Relaxed structures from a DFT study of gaseous SnMe3Ph; name: trimethyl(phenyl)tin

They can include metastable forms and fragments. An ion may have rearranged or come apart. Learned potentials proposed many of the starting structures.

The neutral form of SnMe3Ph (9 C, 14 H and 1 Sn atoms, singlet), relaxed in ωB97X-D3(BJ):
24
pbc="F F F"
Sn -0.183 -0.351 -1.283
C -2.119 0.296 -1.905
H -2.901 -0.223 -1.33
H -2.276 0.09 -2.974
H -2.231 1.378 -1.739
C 1.299 0.617 -2.474
H 1.131 0.421 -3.544
H 2.304 0.257 -2.206
H 1.268 1.704 -2.312
C -0.013 -2.471 -1.437
H -0.78 -2.967 -0.824
H -0.147 -2.793 -2.481
H 0.977 -2.808 -1.097
C 0.109 1.543 1.142
C 0.298 1.91 2.476
C 0.492 0.927 3.449
C 0.497 -0.42 3.082
C 0.307 -0.779 1.744
C 0.11 0.194 0.754
H -0.042 2.329 0.393
H 0.294 2.967 2.759
H 0.64 1.212 4.495
H 0.65 -1.193 3.84
H 0.315 -1.841 1.474

The cation of SnMe3Ph (9 C, 14 H and 1 Sn atoms, charge +1, doublet), relaxed in ωB97X-D3(BJ):
24
pbc="F F F"
Sn -0.249 -0.425 -1.379
C -1.985 0.58 -2.051
H -2.862 0.285 -1.458
H -2.168 0.301 -3.1
H -1.849 1.669 -2
C 1.601 0.476 -1.843
H 1.802 0.375 -2.92
H 2.413 -0.012 -1.287
H 1.577 1.546 -1.591
C -0.305 -2.539 -1.401
H -1.136 -2.915 -0.787
H -0.461 -2.876 -2.437
H 0.644 -2.957 -1.039
C -0.802 1.25 1.221
C -0.062 1.854 2.235
C 0.879 1.1 2.954
C 1.103 -0.258 2.675
C 0.375 -0.885 1.666
C -0.437 -0.058 0.877
H -1.575 1.801 0.676
H -0.238 2.904 2.486
H 1.418 1.57 3.782
H 1.821 -0.833 3.265
H 0.495 -1.952 1.458

The anion of SnMe3Ph (9 C, 14 H and 1 Sn atoms, charge -1, doublet), relaxed in ωB97X-D3(BJ):
24
pbc="F F F"
Sn 0.243 -0.461 -1.558
C -1.929 -0.417 -1.856
H -2.421 -1.208 -1.266
H -2.191 -0.564 -2.917
H -2.33 0.561 -1.538
C 0.539 1.641 -2.405
H 0.499 1.566 -3.504
H 1.523 2.042 -2.11
H -0.265 2.317 -2.058
C 0.306 -2.711 -1.167
H -0.497 -3.001 -0.464
H 0.143 -3.216 -2.134
H 1.287 -3.017 -0.768
C 0.47 -0.815 1.592
C 0.545 -0.441 2.939
C 0.523 0.91 3.295
C 0.428 1.875 2.287
C 0.357 1.485 0.945
C 0.371 0.133 0.557
H 0.492 -1.88 1.341
H 0.622 -1.21 3.716
H 0.581 1.209 4.348
H 0.411 2.939 2.549
H 0.292 2.261 0.176

The neutral form of SnMe2Ph (8 C, 11 H and 1 Sn atoms, doublet), relaxed in ωB97X-D3(BJ):
20
pbc="F F F"
Sn -1.605 -0.331 -0.895
C -2.76 -1.042 0.775
H -2.492 -2.078 1.028
H -2.555 -0.401 1.648
H -3.836 -1.003 0.549
C -2.151 1.705 -1.327
H -1.943 2.325 -0.441
H -3.221 1.777 -1.57
H -1.573 2.098 -2.176
C 1.336 0.652 -0.775
C 2.67 0.679 -0.36
C 3.131 -0.257 0.568
C 2.255 -1.218 1.078
C 0.923 -1.241 0.659
C 0.441 -0.305 -0.27
H 0.991 1.396 -1.502
H 3.351 1.435 -0.761
H 4.175 -0.237 0.895
H 2.612 -1.953 1.806
H 0.25 -2.001 1.071

The cation of SnMe2Ph (8 C, 11 H and 1 Sn atoms, charge +1, singlet), relaxed in ωB97X-D3(BJ):
20
pbc="F F F"
Sn -0.458 1.425 0.43
C -1.745 2.485 -0.847
H -2.702 1.945 -0.922
H -1.927 3.499 -0.467
H -1.302 2.539 -1.853
C 0.181 2.273 2.241
H -0.7 2.482 2.868
H 0.686 3.229 2.033
H 0.864 1.602 2.777
C -0.285 -1.014 -1.342
C 0.131 -2.29 -1.718
C 0.99 -3.014 -0.886
C 1.439 -2.474 0.324
C 1.027 -1.2 0.709
C 0.162 -0.462 -0.125
H -0.957 -0.454 -2
H -0.216 -2.722 -2.66
H 1.316 -4.014 -1.184
H 2.111 -3.048 0.965
H 1.382 -0.785 1.657

The anion of SnMe2Ph (8 C, 11 H and 1 Sn atoms, charge -1, singlet), relaxed in ωB97X-D3(BJ):
20
pbc="F F F"
Sn 0.809 -0.052 -2.029
C 1.944 1.675 -1.208
H 2.335 2.312 -2.022
H 2.804 1.33 -0.607
H 1.294 2.29 -0.561
C -1.001 1.156 -2.487
H -1.868 0.522 -2.743
H -1.275 1.798 -1.63
H -0.797 1.807 -3.355
C -1.25 -0.635 0.391
C -1.665 -1.054 1.662
C -0.73 -1.519 2.59
C 0.621 -1.562 2.225
C 1.015 -1.15 0.948
C 0.099 -0.668 -0.006
H -2.006 -0.265 -0.311
H -2.728 -1.013 1.931
H -1.048 -1.846 3.586
H 1.368 -1.924 2.942
H 2.08 -1.203 0.686
